Relaxed structures from a DFT study of interstitial H in amorphous In-Ga-Zn oxide (In:Ga:Zn = 1:2:1)

They can include metastable forms and reference structures, such as a clean host or a free molecule. Learned potentials proposed many of the starting structures, and made any amorphous part.

A periodic cell (Ga36HIn18O99Zn18, charge +1), relaxed in HSE06:
172
Lattice="12.8074 0 0 0 12.8074 0 0 0 12.8074" pbc="T T T"
Ga 12.531 8.224 0.127
O 4.151 8.534 0.221
O 8.586 2.6 0.317
Ga 1.687 5.529 0.316
O 10.17 12.804 0.348
Zn 5.927 9.575 0.435
O 11.418 9.655 0.567
Ga 8.365 12.276 0.579
O 7.043 6.514 0.67
O 8.462 10.403 0.7
O 5.527 11.472 0.669
O 2.593 1.833 0.789
O 0.34 12.499 0.813
Ga 11.369 5.107 0.874
In 4.809 6.45 0.858
O 5.612 1.731 1.197
O 11.509 7.022 1.19
O 1.111 9.12 1.353
Zn 11.635 0.814 1.545
O 0.319 4.918 1.491
Ga 1.97 0.331 1.634
In 4.096 3.092 1.62
O 2.79 6.373 1.596
O 9.756 4.871 1.764
Ga 9.202 3.104 1.97
Zn 8.307 6.221 2.022
In 12.494 10.656 2.015
O 5.263 4.765 2.055
O 7.837 0.055 2.211
O 6.55 8.93 2.164
Ga 8.272 9.48 2.317
In 5.675 12.648 2.43
O 10.79 2.321 2.499
O 3.441 12.544 2.601
O 9.156 7.875 2.667
In 2.382 8.032 2.701
Ga 10.973 7.715 2.807
O 11.242 12.209 2.925
O 0.773 1.111 2.985
O 7.987 2.895 3.276
Zn 0.476 5.522 3.346
O 3.362 9.685 3.392
Zn 9.346 12.47 3.382
O 3.247 2.812 3.521
O 11.598 9.308 3.466
O 4.62 7.114 3.614
O 0.969 11.354 3.629
Ga 5.601 5.474 3.679
O 8.987 10.507 3.72
O 7.449 5.724 3.86
In 5.317 9.082 3.854
Ga 2.785 11.37 3.873
Ga 1.495 2.5 3.951
O 6.183 11.016 3.989
Ga 11.401 2.904 4.149
O 0.212 3.781 4.143
O 11.699 6.536 4.055
O 5.764 1.014 4.25
Ga 12.555 12.667 4.186
O 1.677 6.81 4.383
Ga 7.444 1.646 4.54
Zn 8.328 4.175 4.706
Ga 10.736 10.017 4.93
O 8.889 0.606 5.039
O 10.246 4.108 5.012
O 11.839 1.362 5.084
Zn 3.447 6.294 5.091
Ga 7.75 10.392 5.147
In 4.037 1.743 5.206
O 4.735 4.837 5.154
Zn 7.923 7.014 5.205
O 6.948 8.652 5.245
O 3.598 12.295 5.31
Ga 10.877 5.753 5.515
O 1.904 1.846 5.625
O 11.668 11.519 5.599
Zn 5.289 11.506 5.681
O 7.191 3.031 5.851
O 1.493 9.403 5.974
O 9.618 6.966 6.07
In 0.464 7.555 6.062
O 4.562 9.581 6.119
O 9.3 9.865 6.116
O 11.681 8.935 6.345
In 10.499 0.601 6.527
O 7 11.419 6.496
O 12.279 5.773 6.691
O 1.218 12.032 6.742
O 3.873 7.161 6.839
Ga 0.119 10.514 6.763
Ga 0.938 1.028 6.95
O 6.822 6.206 6.888
O 4.495 2.565 7.037
In 5.661 4.338 6.978
Ga 2.971 8.868 6.975
In 5.922 8.166 7.095
Zn 3.053 11.78 7.12
Ga 9.838 8.488 7.199
Zn 7.725 2.391 7.589
O 9.665 2.291 7.686
O 12.142 1.042 7.811
O 1.87 4.795 7.911
O 1.604 7.572 7.971
Ga 7.794 12.013 7.976
O 9.602 12.198 7.997
Zn 3.025 3.264 8.153
Ga 0.114 5.021 8.24
O 8.002 8.132 8.209
Ga 3.051 6.224 8.296
O 3.039 10.16 8.315
O 4.576 12.28 8.278
O 1.919 1.628 8.417
Ga 7.959 6.153 8.4
O 7.293 4.098 8.481
O 4.458 4.955 8.631
O 9.764 5.759 8.622
Zn 10.129 3.844 8.698
O 0.086 10.266 8.669
O 7.447 0.874 8.805
O 5.29 8.816 8.934
O 10.39 8.848 8.911
Ga 4.942 10.641 9.118
Zn 9.503 0.986 9.164
O 12.084 3.61 9.275
O 6.969 11.066 9.391
In 3.498 0.802 9.546
Zn 0.007 1.613 9.495
Ga 1.722 10.518 9.555
O 12.476 6.078 9.696
In 8.047 9.35 9.984
Ga 11.537 10.007 9.96
O 3.095 6.73 10.101
In 10.564 7.091 10.091
O 3.41 2.864 10.235
O 2.062 12.182 10.164
Ga 7.514 4.081 10.324
O 7.547 5.945 10.272
In 1.127 7.494 10.251
Zn 6.588 0.064 10.384
O 9.239 3.509 10.517
O 10.515 1.069 10.736
In 4.421 4.64 10.776
O 9.861 10.7 10.782
In 4.451 8.254 10.867
O 1.965 9.299 10.893
O 4.474 10.473 10.888
Ga 12.178 4.444 10.979
O 12.006 8.474 10.986
O 4.833 0.453 11.095
O 12.329 11.466 11.073
O 0.657 1.371 11.273
O 9.035 7.968 11.341
O 6.269 3.332 11.409
O 6.574 8.757 11.47
Ga 10.726 12.207 11.53
O 1.057 4.503 11.59
H 9.996 5.071 11.587
O 5.258 6.348 11.601
O 10.771 5.649 11.705
Ga 7.239 7.03 11.756
Ga 1.021 12.399 11.754
Ga 9.947 2.437 11.863
In 2.077 2.748 11.854
O 7.553 0.429 12.012
Ga 4.324 11.843 12.146
O 0.999 7.05 12.307
Zn 9.782 9.428 12.442
O 11.397 3.416 12.466
Ga 6.799 2.031 12.676
O 3.362 4.388 12.741
Zn 2.489 9.642 12.792
O 2.569 11.704 12.784

A periodic cell (Ga36HIn18O99Zn18, charge -1), relaxed in r2SCAN:
172
Lattice="12.8074 0 0 0 12.8074 0 0 0 12.8074" pbc="T T T"
O 11.383 2.636 0.015
O 2.673 11.702 0.129
Ga 1.265 5.673 0.34
O 11.502 10.142 0.25
O 10.178 12.792 0.257
O 8.562 2.492 0.385
O 3.979 8.405 0.353
Zn 5.825 9.381 0.53
Ga 8.421 12.146 0.572
In 4.678 6.07 0.678
O 8.559 10.289 0.732
O 2.636 1.845 0.819
Ga 11.048 5.622 0.78
O 6.867 6.512 0.754
O 5.596 11.335 0.766
O 0.423 12.661 0.832
O 11.152 7.553 0.944
O 5.649 1.527 1.221
O 1.068 9.212 1.262
Zn 11.812 1.231 1.45
O 12.703 5.324 1.537
O 2.654 6.133 1.475
In 4.219 2.95 1.65
Ga 2.018 0.406 1.771
O 9.596 5.039 1.751
Ga 9.214 3.208 1.95
In 12.529 10.855 1.964
O 5.282 4.669 2.119
Zn 8.122 6.319 2.129
O 7.873 12.757 2.193
O 6.49 8.989 2.306
In 2.617 8.035 2.375
Ga 8.199 9.552 2.399
In 5.721 12.536 2.545
O 10.691 2.37 2.689
O 9.051 7.942 2.795
Ga 10.877 7.902 2.764
O 3.468 12.595 2.753
O 11.311 12.44 2.858
O 0.796 1.26 3.051
O 7.959 3.005 3.269
Zn 0.431 5.69 3.346
O 11.484 9.528 3.329
Zn 9.447 12.678 3.315
O 3.328 9.707 3.399
O 3.286 2.827 3.532
O 4.529 7.139 3.524
O 0.97 11.465 3.615
Ga 5.538 5.513 3.683
O 8.916 10.642 3.768
O 7.37 5.8 3.927
O 11.636 6.721 3.931
Ga 1.523 2.678 3.991
In 5.239 9.092 4.022
Ga 2.773 11.369 3.993
O 0.199 3.929 4.098
O 5.804 1.084 4.233
Ga 11.401 3.001 4.249
O 1.721 6.943 4.192
O 6.078 11.04 4.173
Ga 12.571 12.792 4.228
Ga 7.473 1.731 4.546
Zn 8.321 4.258 4.727
Ga 10.572 10.201 4.802
O 8.942 0.706 5.002
O 10.236 4.247 4.997
O 4.661 4.883 5.147
Zn 3.389 6.359 5.066
O 11.926 1.488 5.236
In 4.042 1.715 5.201
Ga 7.665 10.436 5.213
Zn 7.887 7.027 5.331
Ga 10.943 5.86 5.436
O 6.887 8.661 5.394
O 3.579 12.335 5.436
O 11.5 11.645 5.525
O 1.906 2.152 5.709
In 0.602 7.795 5.822
O 7.246 3.07 5.902
O 1.544 9.633 5.956
O 9.645 6.983 6.076
O 9.259 9.837 6.115
Zn 5.21 11.492 6.06
O 11.72 9.075 6.182
O 4.522 9.607 6.248
O 12.441 6.108 6.432
O 0.987 12.254 6.412
O 7.05 11.531 6.549
In 10.471 0.637 6.58
Ga 0.053 10.665 6.651
O 3.89 7.158 6.79
Ga 0.859 1.217 6.919
In 5.687 4.342 6.923
O 6.909 6.097 6.877
O 4.585 2.562 7.015
Ga 10.111 8.491 7.019
Ga 2.941 8.988 7.143
Zn 2.805 12.156 7.245
In 5.849 8.073 7.26
O 11.856 3.798 7.576
O 9.588 2.183 7.732
Zn 7.658 2.318 7.665
H 12.077 2.827 7.703
O 1.976 4.795 7.827
Ga 0.186 5.173 7.935
O 1.672 7.681 7.883
O 12.21 1.314 7.997
Zn 2.974 3.14 7.971
O 9.718 12.135 8.044
O 2.337 1.209 8.077
Ga 7.909 11.9 8.074
Ga 3.124 6.231 8.289
O 2.659 10.46 8.316
O 4.67 12.195 8.321
O 7.248 4.004 8.643
O 4.63 5.105 8.604
Ga 7.861 5.96 8.573
O 12.646 10.396 8.556
Zn 10.24 3.739 8.715
O 9.686 5.599 8.693
O 7.459 7.832 8.654
O 10.139 8.604 8.82
O 7.452 0.766 8.858
O 4.706 8.819 8.879
Ga 4.399 10.62 9.222
Zn 9.477 0.946 9.316
O 12.49 6.106 9.413
O 7.156 10.934 9.474
In 3.671 0.809 9.622
Ga 11.287 9.798 9.684
Ga 1.332 10.722 9.713
Zn 12.353 1.731 9.919
O 3.452 2.871 10.023
O 3.004 6.69 10.103
In 1.064 7.485 10.125
In 8.068 9.211 10.107
In 10.584 6.712 10.245
O 2.367 12.127 10.31
Zn 6.641 12.631 10.402
O 9.292 2.809 10.49
Ga 7.774 3.796 10.453
In 4.761 4.439 10.614
O 7.763 5.644 10.552
O 10.78 0.643 10.697
O 11.913 8.445 10.844
O 1.873 9.319 10.808
O 9.974 10.548 10.783
In 4.405 8.15 10.896
O 4.481 10.382 11.046
O 12.757 11.434 11.045
O 4.968 0.412 11.211
O 0.996 1.409 11.197
Ga 12.031 3.75 11.33
O 6.364 3.126 11.398
O 9.066 7.799 11.441
O 5.304 6.286 11.47
O 6.532 8.637 11.568
Ga 11.056 11.811 11.704
In 2.308 2.852 11.839
O 10.994 5.303 11.795
Ga 7.226 6.885 11.818
O 0.95 4.372 11.908
Ga 1.266 12.521 11.851
O 7.659 0.309 11.991
Ga 9.935 1.785 12.039
O 0.882 7.192 12.241
Ga 4.413 11.814 12.265
Zn 9.833 9.198 12.548
O 3.856 4.157 12.594
Zn 2.462 9.711 12.649
Ga 6.832 1.859 12.705
Ga 12.536 8.534 12.749

A periodic cell (Ga36HIn18O99Zn18, charge -1), relaxed in HSE06:
172
Lattice="12.8074 0 0 0 12.8074 0 0 0 12.8074" pbc="T T T"
O 11.394 2.632 0.001
O 2.672 11.705 0.119
O 10.178 12.796 0.227
Ga 1.262 5.685 0.347
O 3.987 8.393 0.343
O 11.528 10.129 0.254
O 8.573 2.486 0.383
Zn 5.806 9.377 0.54
Ga 8.429 12.151 0.563
In 4.668 6.063 0.674
O 8.572 10.299 0.728
O 2.647 1.848 0.828
Ga 11.056 5.628 0.784
O 6.857 6.504 0.756
O 5.578 11.333 0.78
O 0.435 12.655 0.836
O 11.169 7.548 0.949
O 5.656 1.54 1.226
O 1.084 9.205 1.269
Zn 11.822 1.236 1.442
O 12.709 5.331 1.542
O 2.655 6.16 1.467
In 4.226 2.949 1.66
O 9.594 5.038 1.731
Ga 2.022 0.409 1.769
Ga 9.221 3.211 1.943
In 12.537 10.853 1.958
O 5.253 4.682 2.13
Zn 8.126 6.325 2.128
O 7.87 12.745 2.183
O 6.5 9.001 2.309
In 2.613 8.042 2.388
Ga 8.208 9.562 2.388
In 5.725 12.54 2.543
O 10.701 2.388 2.675
O 3.466 12.586 2.745
Ga 10.881 7.913 2.756
O 9.059 7.954 2.767
O 11.302 12.432 2.84
O 0.789 1.264 3.035
O 7.97 2.998 3.263
O 11.482 9.535 3.323
Zn 9.434 12.67 3.323
Zn 0.427 5.691 3.359
O 3.333 9.704 3.408
O 3.29 2.808 3.533
O 4.533 7.155 3.536
O 0.97 11.479 3.612
Ga 5.54 5.528 3.683
O 8.912 10.639 3.769
O 7.371 5.804 3.931
O 11.625 6.724 3.921
Ga 1.527 2.662 3.987
In 5.248 9.097 4.012
Ga 2.773 11.37 3.987
O 0.215 3.92 4.092
O 5.803 1.081 4.23
Ga 11.41 3.009 4.234
O 1.722 6.954 4.2
O 6.082 11.034 4.174
Ga 12.553 12.798 4.201
Ga 7.466 1.739 4.544
Zn 8.328 4.251 4.715
Ga 10.582 10.21 4.797
O 8.934 0.715 5.002
O 10.248 4.255 4.978
O 4.671 4.906 5.149
Zn 3.4 6.381 5.077
O 11.906 1.484 5.207
In 4.039 1.702 5.2
Ga 7.668 10.423 5.214
Ga 10.941 5.868 5.426
Zn 7.869 7.019 5.358
O 6.874 8.659 5.406
O 3.583 12.326 5.435
O 11.518 11.646 5.516
O 1.904 2.102 5.687
In 0.602 7.795 5.829
O 7.246 3.077 5.896
O 1.534 9.623 5.961
O 9.642 6.976 6.081
O 9.27 9.826 6.096
Zn 5.212 11.464 6.051
O 11.723 9.072 6.178
O 4.51 9.591 6.256
O 12.442 6.111 6.416
O 0.998 12.235 6.477
In 10.474 0.667 6.566
O 7.05 11.499 6.56
Ga 0.052 10.661 6.655
O 3.898 7.152 6.819
Ga 0.885 1.204 6.937
In 5.681 4.35 6.917
O 6.892 6.096 6.898
O 4.585 2.581 6.983
Ga 10.118 8.49 7.007
Ga 2.927 8.981 7.144
In 5.835 8.085 7.27
Zn 2.821 12.145 7.256
O 11.861 3.818 7.58
O 9.598 2.201 7.727
Zn 7.67 2.336 7.664
H 12.088 2.852 7.69
O 1.97 4.797 7.843
Ga 0.188 5.191 7.929
O 1.665 7.67 7.867
O 12.223 1.345 7.978
Zn 3.015 3.161 8.012
O 9.721 12.162 8.005
O 2.363 1.232 8.082
Ga 7.921 11.9 8.067
Ga 3.122 6.223 8.299
O 2.633 10.432 8.327
O 4.641 12.175 8.352
O 7.24 4.009 8.65
O 4.594 5.046 8.618
Ga 7.852 5.957 8.587
O 12.62 10.386 8.56
Zn 10.266 3.744 8.739
O 9.672 5.6 8.728
O 7.434 7.821 8.66
O 7.458 0.763 8.842
O 10.119 8.604 8.805
O 4.724 8.832 8.899
Zn 9.479 0.955 9.293
Ga 4.332 10.61 9.253
O 12.488 6.131 9.4
O 7.22 10.941 9.489
In 3.644 0.795 9.644
Ga 11.271 9.772 9.68
Ga 1.294 10.72 9.714
Zn 12.37 1.735 9.913
O 3.464 2.849 10.062
O 3.005 6.732 10.091
In 1.061 7.487 10.127
In 8.045 9.188 10.099
In 10.585 6.712 10.255
O 2.356 12.105 10.3
Zn 6.648 12.634 10.392
O 9.288 2.815 10.492
Ga 7.775 3.798 10.453
In 4.774 4.41 10.634
O 7.743 5.64 10.563
O 10.775 0.661 10.678
O 11.888 8.43 10.846
O 1.8 9.328 10.82
O 9.989 10.552 10.782
In 4.434 8.132 10.896
O 12.749 11.466 11.041
O 4.444 10.355 11.069
O 4.961 0.378 11.197
O 1.029 1.404 11.188
Ga 12.041 3.764 11.33
O 6.375 3.12 11.402
O 9.058 7.809 11.428
O 5.291 6.264 11.475
O 6.527 8.621 11.568
Ga 11.05 11.837 11.669
O 11.006 5.312 11.801
Ga 7.222 6.878 11.828
In 2.307 2.855 11.86
O 0.961 4.372 11.927
Ga 1.27 12.519 11.853
O 7.642 0.308 11.999
Ga 9.946 1.799 12.027
O 0.874 7.189 12.233
Ga 4.411 11.806 12.272
Zn 9.845 9.227 12.518
O 3.861 4.149 12.605
Zn 2.472 9.702 12.635
Ga 6.845 1.86 12.715
Ga 12.542 8.531 12.751

A periodic cell (Ga36HIn18O99Zn18, charge -1), relaxed in r2SCAN:
172
Lattice="12.8074 0 0 0 12.8074 0 0 0 12.8074" pbc="T T T"
Ga 12.363 7.814 0.11
O 4.183 8.543 0.226
O 8.567 2.646 0.276
Ga 1.712 5.516 0.31
O 10.182 12.804 0.315
Zn 5.979 9.561 0.405
Ga 8.38 12.275 0.556
O 2.576 1.793 0.704
O 7.081 6.514 0.677
O 11.361 9.292 0.707
O 8.511 10.402 0.698
O 5.549 11.453 0.658
O 0.31 12.451 0.795
Ga 11.491 5.057 0.938
In 4.828 6.484 0.885
O 5.603 1.709 1.167
O 1.203 9.255 1.425
Zn 11.646 0.812 1.534
In 4.058 3.078 1.549
O 0.459 4.662 1.457
Ga 1.952 0.308 1.597
O 2.822 6.333 1.641
O 9.851 4.894 1.848
O 12.141 6.904 1.833
Ga 9.218 3.134 1.924
O 5.298 4.713 1.987
Zn 8.391 6.226 1.985
In 12.479 10.585 1.984
O 6.617 8.932 2.146
O 7.85 0.054 2.192
Ga 8.348 9.46 2.312
In 5.67 12.642 2.412
O 10.781 2.315 2.479
O 9.275 7.864 2.627
O 3.426 12.56 2.596
In 2.333 8.042 2.676
O 0.72 1.145 2.911
O 11.228 12.188 2.892
Ga 11.071 7.755 3.019
O 7.997 2.903 3.234
Zn 0.415 5.611 3.246
O 3.373 9.682 3.418
Zn 9.354 12.473 3.367
O 3.195 2.824 3.455
O 4.693 7.092 3.543
Ga 5.627 5.433 3.611
O 11.628 9.393 3.594
O 0.955 11.392 3.632
O 8.996 10.5 3.746
O 7.47 5.726 3.798
In 5.332 9.08 3.815
Ga 1.43 2.554 3.88
Ga 2.767 11.364 3.863
O 6.174 11.039 3.983
Ga 11.37 2.942 4.136
O 0.162 3.851 4.121
O 5.745 1.046 4.196
Ga 12.531 12.687 4.164
O 11.762 6.646 4.38
O 1.7 6.804 4.354
Ga 7.436 1.65 4.495
Zn 8.325 4.189 4.67
O 8.857 0.583 5.025
O 11.793 1.382 5.049
O 10.217 4.129 5.033
Zn 3.454 6.279 5.008
Ga 10.696 10.069 5.019
In 3.981 1.74 5.142
O 4.717 4.798 5.064
Zn 7.889 7.005 5.165
O 6.952 8.668 5.218
Ga 7.729 10.418 5.151
O 3.58 12.308 5.301
O 1.836 1.837 5.548
O 11.642 11.576 5.634
Ga 10.818 5.735 5.696
Zn 5.248 11.486 5.685
O 7.181 3.041 5.797
O 1.442 9.389 5.931
O 9.574 7.05 6.023
In 0.385 7.526 5.994
O 4.547 9.577 6.096
O 9.25 9.932 6.202
O 11.631 8.977 6.429
O 6.958 11.44 6.497
In 10.483 0.621 6.55
O 1.213 12.025 6.746
O 12.271 5.739 6.784
O 6.799 6.189 6.799
O 3.894 7.137 6.765
Ga 0.11 10.511 6.767
Ga 0.936 1.033 6.944
In 5.629 4.329 6.906
Ga 2.931 8.849 6.933
O 4.478 2.549 6.978
In 5.901 8.156 7.072
Zn 3.051 11.829 7.135
Ga 9.786 8.488 7.239
Zn 7.718 2.408 7.539
O 9.655 2.327 7.628
O 12.144 1.046 7.804
O 1.897 4.774 7.855
O 1.654 7.589 7.929
Ga 7.783 12.029 7.971
Zn 3.034 3.245 8.132
O 9.581 12.265 8.073
Ga 3.051 6.222 8.24
O 7.925 8.104 8.188
Ga 0.149 4.946 8.276
Ga 7.927 6.103 8.333
O 3.03 10.175 8.259
O 4.587 12.287 8.288
O 1.972 1.597 8.362
O 7.222 4.104 8.42
O 9.732 5.747 8.402
O 4.468 4.957 8.582
Zn 10.163 3.865 8.706
O 0.072 10.247 8.676
O 7.358 0.894 8.761
O 5.233 8.793 8.918
O 10.285 8.787 8.989
Ga 4.95 10.632 9.099
Zn 9.38 1.126 9.22
O 12.103 3.586 9.273
O 6.978 11.05 9.382
Zn 12.623 1.627 9.547
Ga 1.728 10.495 9.523
In 3.485 0.809 9.574
O 12.515 6.126 9.633
In 8.108 9.326 9.97
Ga 11.528 9.933 9.966
O 3.109 6.649 10.087
O 3.358 2.884 10.22
In 10.529 6.915 10.197
O 2.059 12.152 10.154
O 9.011 3.07 10.288
Ga 7.447 4.022 10.265
O 7.607 5.884 10.251
In 1.145 7.473 10.282
Zn 6.565 0.046 10.366
H 10.419 4.987 10.544
O 10.619 1.077 10.688
In 4.35 4.687 10.745
O 2.107 9.26 10.824
O 9.863 10.671 10.816
In 4.433 8.259 10.863
O 4.527 10.49 10.882
Ga 12.023 4.668 11.025
O 12.04 8.439 10.952
O 4.836 0.467 11.121
O 12.332 11.389 11.114
O 0.618 1.327 11.258
O 6.205 3.337 11.401
O 9.042 7.899 11.38
O 6.602 8.738 11.447
O 0.989 4.576 11.52
Ga 10.742 12.215 11.486
O 5.286 6.352 11.601
Ga 7.249 6.986 11.736
Ga 1.022 12.366 11.743
Ga 9.924 2.477 11.794
In 1.952 2.796 11.818
O 7.569 0.427 11.978
Ga 4.317 11.83 12.152
O 11.436 6.212 12.272
O 11.29 3.505 12.433
O 1.236 7.185 12.398
Zn 9.808 9.379 12.445
Ga 6.784 2.033 12.639
O 3.324 4.384 12.701
Zn 2.424 9.554 12.773
O 2.565 11.693 12.779

A periodic cell (Ga36HIn18O99Zn18, charge -1), relaxed in HSE06:
172
Lattice="12.8074 0 0 0 12.8074 0 0 0 12.8074" pbc="T T T"
Ga 12.346 7.805 0.101
O 4.189 8.521 0.203
O 8.575 2.633 0.271
Ga 1.708 5.526 0.317
O 10.181 12.769 0.317
Zn 5.963 9.554 0.405
Ga 8.38 12.267 0.553
O 2.57 1.813 0.721
O 7.066 6.503 0.666
O 11.39 9.305 0.69
O 8.514 10.396 0.696
O 5.53 11.448 0.664
In 4.816 6.454 0.849
O 0.319 12.452 0.803
Ga 11.483 5.065 0.93
O 5.602 1.72 1.165
Zn 11.632 0.79 1.532
O 0.45 4.685 1.459
O 1.237 9.264 1.461
Ga 1.953 0.317 1.6
In 4.063 3.077 1.562
O 2.828 6.357 1.629
O 9.838 4.892 1.825
O 12.111 6.904 1.82
Ga 9.226 3.131 1.915
O 5.273 4.728 2.002
Zn 8.377 6.231 1.986
In 12.498 10.575 1.991
O 6.618 8.934 2.145
O 7.843 0.036 2.187
Ga 8.345 9.465 2.309
In 5.671 12.644 2.406
O 10.79 2.32 2.468
O 9.274 7.87 2.605
O 3.426 12.549 2.585
In 2.355 8.043 2.694
O 0.734 1.136 2.926
O 11.232 12.175 2.894
Ga 11.063 7.76 3.012
O 8.01 2.894 3.226
Zn 0.41 5.613 3.253
O 3.388 9.677 3.443
Zn 9.347 12.462 3.373
O 3.206 2.807 3.464
Ga 5.618 5.452 3.618
O 4.685 7.106 3.574
O 11.609 9.398 3.583
O 0.961 11.389 3.638
O 8.983 10.495 3.747
O 7.462 5.731 3.811
In 5.344 9.079 3.806
Ga 1.442 2.541 3.892
Ga 2.774 11.363 3.856
O 6.173 11.026 3.981
Ga 11.38 2.937 4.125
O 0.174 3.837 4.112
O 5.749 1.044 4.187
Ga 12.531 12.68 4.158
O 11.763 6.659 4.374
O 1.699 6.815 4.357
Ga 7.437 1.653 4.492
Zn 8.33 4.18 4.655
O 8.867 0.602 5.019
O 11.79 1.376 5.036
O 10.23 4.138 5.008
Zn 3.457 6.296 5.03
Ga 10.707 10.068 5.025
In 3.992 1.728 5.142
O 4.726 4.818 5.078
Zn 7.869 7 5.197
O 6.934 8.667 5.233
Ga 7.73 10.405 5.155
O 3.59 12.304 5.298
O 1.851 1.827 5.556
O 11.653 11.571 5.635
Ga 10.826 5.739 5.678
Zn 5.257 11.466 5.679
O 7.184 3.039 5.793
O 9.57 7.033 6.03
In 0.387 7.531 5.998
O 1.44 9.384 5.952
O 4.542 9.583 6.134
O 9.255 9.909 6.188
O 11.636 8.972 6.422
In 10.49 0.641 6.544
O 6.977 11.454 6.484
O 12.268 5.751 6.779
O 6.782 6.2 6.826
O 3.891 7.142 6.79
Ga 0.112 10.513 6.771
O 1.219 12.022 6.766
Ga 0.949 1.025 6.944
In 5.624 4.332 6.912
O 4.473 2.562 6.959
Ga 2.924 8.844 6.957
In 5.889 8.162 7.084
Zn 3.059 11.798 7.124
Ga 9.792 8.477 7.234
Zn 7.728 2.417 7.54
O 9.662 2.337 7.627
O 12.153 1.067 7.788
O 1.895 4.777 7.857
O 1.645 7.58 7.922
Ga 7.788 12.029 7.968
O 9.582 12.278 8.042
Zn 3.037 3.247 8.134
O 7.919 8.109 8.194
Ga 0.153 4.969 8.273
Ga 7.922 6.117 8.345
Ga 3.045 6.22 8.25
O 3.018 10.166 8.279
O 4.57 12.278 8.302
O 1.964 1.604 8.377
O 7.208 4.105 8.417
O 9.72 5.759 8.417
O 4.452 4.94 8.593
Zn 10.168 3.876 8.714
O 0.059 10.257 8.676
O 7.371 0.889 8.759
O 5.231 8.798 8.924
O 10.285 8.779 8.98
Ga 4.938 10.629 9.11
Zn 9.397 1.124 9.204
O 12.115 3.607 9.268
O 6.988 11.042 9.374
Zn 12.691 1.661 9.518
Ga 1.709 10.501 9.527
In 3.47 0.798 9.582
O 12.53 6.135 9.64
In 8.104 9.318 9.967
Ga 11.522 9.93 9.962
O 3.107 6.672 10.083
O 3.355 2.87 10.239
In 10.533 6.92 10.19
O 2.049 12.155 10.154
O 9.011 3.092 10.281
Ga 7.443 4.024 10.257
O 7.595 5.882 10.252
In 1.148 7.479 10.293
Zn 6.569 0.046 10.36
H 10.421 5.001 10.539
O 10.588 1.076 10.705
In 4.351 4.665 10.747
O 2.07 9.271 10.829
O 9.87 10.668 10.804
In 4.449 8.246 10.857
O 12.028 8.434 10.941
O 4.523 10.472 10.889
Ga 12.035 4.678 11.022
O 4.829 0.443 11.104
O 12.33 11.399 11.109
O 0.636 1.335 11.254
O 6.214 3.329 11.396
O 9.043 7.902 11.367
O 6.606 8.725 11.438
O 0.994 4.571 11.539
Ga 10.74 12.215 11.481
O 5.277 6.331 11.584
Ga 7.255 6.983 11.734
Ga 1.018 12.371 11.746
Ga 9.923 2.498 11.778
In 1.956 2.799 11.834
O 7.552 0.419 11.99
Ga 4.311 11.821 12.149
O 11.435 6.212 12.261
O 11.286 3.521 12.419
O 1.222 7.19 12.401
Zn 9.82 9.387 12.44
Ga 6.789 2.031 12.641
O 3.33 4.391 12.71
Zn 2.42 9.539 12.771
O 2.561 11.702 12.767
